Relaxed structures from a DFT study of iPrOH adsorbed on bare θ-TaN(0001), ending in Ta

They can include metastable forms and reference structures, such as a clean host or a free molecule. Learned potentials proposed many of the starting structures, and made any amorphous part.

A slab (C3H8N36OTa48), relaxed in vdW-DF2 with the first 36 atoms held:
96
Lattice="10.427 0 0 -5.2135 9.03 0 0 0 30.819" pbc="T T F"
Ta 0 0 5.137
Ta 5.214 0 5.137
Ta 2.606 1.505 5.137
Ta 7.82 1.505 5.137
Ta 0 3.01 5.137
Ta 5.214 3.01 5.137
Ta -2.606 4.515 5.137
Ta 2.606 4.515 5.137
Ta 0 6.02 5.137
Ta 5.213 6.02 5.137
Ta -2.606 7.525 5.137
Ta 2.606 7.525 5.137
N 3.475 0 6.616
N 8.689 0 6.616
N 0.869 1.505 6.616
N 6.083 1.505 6.616
N -1.738 3.01 6.616
N 3.475 3.01 6.616
N 0.869 4.515 6.616
N 6.083 4.515 6.616
N -1.738 6.02 6.616
N 3.475 6.02 6.616
N -4.345 7.525 6.616
N 0.869 7.525 6.616
Ta 0 0 8.095
Ta 5.214 0 8.095
Ta 2.606 1.505 8.095
Ta 7.82 1.505 8.095
Ta 0 3.01 8.095
Ta 5.214 3.01 8.095
Ta -2.606 4.515 8.095
Ta 2.606 4.515 8.095
Ta 0 6.02 8.095
Ta 5.213 6.02 8.095
Ta -2.606 7.525 8.095
Ta 2.606 7.525 8.095
N 8.689 -0.001 9.579
N 0.867 1.505 9.577
N 6.08 1.503 9.577
N -1.739 3.011 9.578
N 3.475 3.009 9.577
N 0.867 4.516 9.578
N 6.083 4.515 9.576
N -1.738 6.019 9.582
N 3.478 6.02 9.578
N -4.343 7.524 9.578
N 0.868 7.523 9.576
N -1.739 9.028 9.577
Ta -0.001 0.002 11.062
Ta 2.604 1.506 11.062
Ta 7.818 1.503 11.061
Ta -0.003 3.014 11.064
Ta 5.212 3.007 11.06
Ta -2.607 4.515 11.068
Ta 2.61 4.516 11.061
Ta 0.001 6.02 11.067
Ta 5.219 6.02 11.064
Ta -2.608 7.526 11.067
Ta 2.61 7.524 11.062
Ta -0.003 9.025 11.063
N 3.466 0.003 12.507
N 0.864 1.507 12.509
N 6.078 1.501 12.5
N 3.473 3.007 12.506
N 8.679 3.006 12.507
N 0.875 4.517 12.507
N 6.079 4.505 12.511
N -1.734 6.017 12.539
N 3.481 6.018 12.504
N -4.343 7.534 12.509
N 0.877 7.521 12.51
N 3.476 9.029 12.511
Ta 5.242 0.04 14.012
Ta 2.608 1.485 14.021
Ta 7.82 1.529 14.018
Ta 0.015 2.966 14.015
Ta 5.215 3.027 14.017
Ta 2.585 4.497 14.017
Ta 7.799 4.492 14.023
Ta 0.046 6.025 14.023
Ta 5.178 6.005 14.013
Ta 2.583 7.522 14.018
Ta -2.616 7.561 14.028
Ta -5.205 9.023 14.021
H 4.326 7.527 15.057
O -1.726 6.029 15.411
C -1.662 5.9 16.947
H -1.152 4.944 17.084
H 6.777 5.02 17.082
H 0.179 7.054 17.102
H -3.612 6.778 17.327
H -1.302 8.009 17.32
C -3.077 5.843 17.512
C -0.83 7.043 17.518
H -3.012 5.689 18.592
H -0.754 6.909 18.6
